Relaxed surfaces of TlPrTe2 (R-3m)

Miller indices refer to the conventional cell with roughly a = 4.6 Å, c = 24.2 Å. A slab's termination, or an adsorbate's site, needn't be the most stable one. Unless it was free, the lattice is the bulk crystal's, which may come from another functional.

A (0001) slab (4 Pr, 8 Te and 4 Tl atoms), relaxed in r2SCAN+rVV10:
16
Lattice="4.5615 0 0 0 7.9007 0 0 0 31.7031" pbc="T T F"
Tl 0 0.07 8.159
Te 0 2.652 10.004
Te 2.281 6.575 9.981
Pr 2.281 1.332 11.79
Pr 0 5.249 11.834
Te 2.281 3.961 13.645
Te 0 7.888 13.625
Tl 2.281 6.606 15.826
Tl 0 2.611 15.877
Te 2.281 1.33 18.078
Te 0 5.257 18.058
Pr 2.281 3.968 19.869
Pr 0 7.885 19.913
Te 0 2.643 21.722
Te 2.281 6.566 21.7
Tl 2.281 1.247 23.544

A (0001) slab (2 Pr, 4 Te and 2 Tl atoms), relaxed in r2SCAN+rVV10 with the first 3 atoms held:
8
Lattice="4.5615 0 0 -2.2807 3.9504 0 0 0 29.4866" pbc="T T F"
Pr 2.281 1.317 11.816
Te 0 0 13.635
Tl 0 2.634 15.852
Tl 0 0 8.024
Te 0 2.634 9.841
Te 2.281 1.317 17.753
Pr 0 0 19.744
Te 0 2.634 21.375

A (10-17) slab (12 Pr, 24 Te and 12 Tl atoms), relaxed in r2SCAN+rVV10:
48
Lattice="9.123 0 0 -2.2807 12.2521 0 0 0 31.1748" pbc="T T F"
Tl 6.84 11.877 7.993
Te -0.007 9.695 8.58
Te 4.571 9.69 8.58
Pr 2.277 7.588 9.317
Pr 6.847 7.596 9.35
Te 0.011 5.433 9.552
Te 4.552 5.441 9.557
Tl 2.311 3.093 10.413
Tl 6.811 3.084 10.426
Te 0 0.552 11.156
Te 4.561 0.552 11.172
Pr 0.017 10.653 11.64
Pr 4.544 10.65 11.636
Te 2.28 8.432 12.249
Te 6.843 8.452 12.275
Tl -0.004 5.95 12.894
Tl 4.566 5.955 12.903
Te 2.275 3.498 13.772
Te 6.848 3.495 13.767
Pr -0.003 1.293 14.297
Pr 4.565 1.291 14.266
Te -0.002 11.365 14.758
Te 4.564 11.362 14.758
Tl 2.277 8.907 15.583
Tl 6.846 8.925 15.592
Te 0.002 6.467 16.417
Te 4.559 6.469 16.417
Pr 2.284 4.286 16.878
Pr 6.839 4.288 16.909
Te 0.006 2.082 17.403
Te 4.556 2.085 17.408
Tl 0.004 11.881 18.281
Tl 4.557 11.877 18.272
Te 2.28 9.379 18.9
Te 6.843 9.4 18.926
Pr -0.017 7.179 19.535
Pr 4.579 7.182 19.539
Te 2.281 5.028 20.018
Te 6.842 5.028 20.002
Tl 4.593 2.496 20.749
Tl -0.03 2.487 20.762
Te 2.27 0.147 21.623
Te 6.852 0.139 21.618
Pr 2.276 10.236 21.825
Pr 6.846 10.244 21.857
Te 0.007 8.137 22.595
Te 4.552 8.141 22.595
Tl 2.283 5.955 23.182

A (10-14) slab (5 Pr, 10 Te and 5 Tl atoms), relaxed in r2SCAN+rVV10:
20
Lattice="4.5615 0 0 0 9.6381 0 0 0 29.0103" pbc="T T F"
Te 0 5.745 7.779
Tl 2.281 3.164 7.901
Te 0 0.488 7.953
Pr 2.281 7.885 8.114
Pr 0 0.596 11.143
Tl 0 5.407 11.105
Te 2.281 7.952 11.168
Te 2.281 2.818 11.27
Te 0 0.43 14.338
Pr 2.281 2.66 14.505
Tl 2.281 7.479 14.505
Te 0 4.89 14.672
Te 2.281 2.502 17.74
Te 2.281 7.007 17.842
Pr 0 4.724 17.868
Tl 0 9.551 17.905
Pr 2.281 7.073 20.897
Tl 2.281 2.157 21.109
Te 0 4.832 21.057
Te 0 9.214 21.231
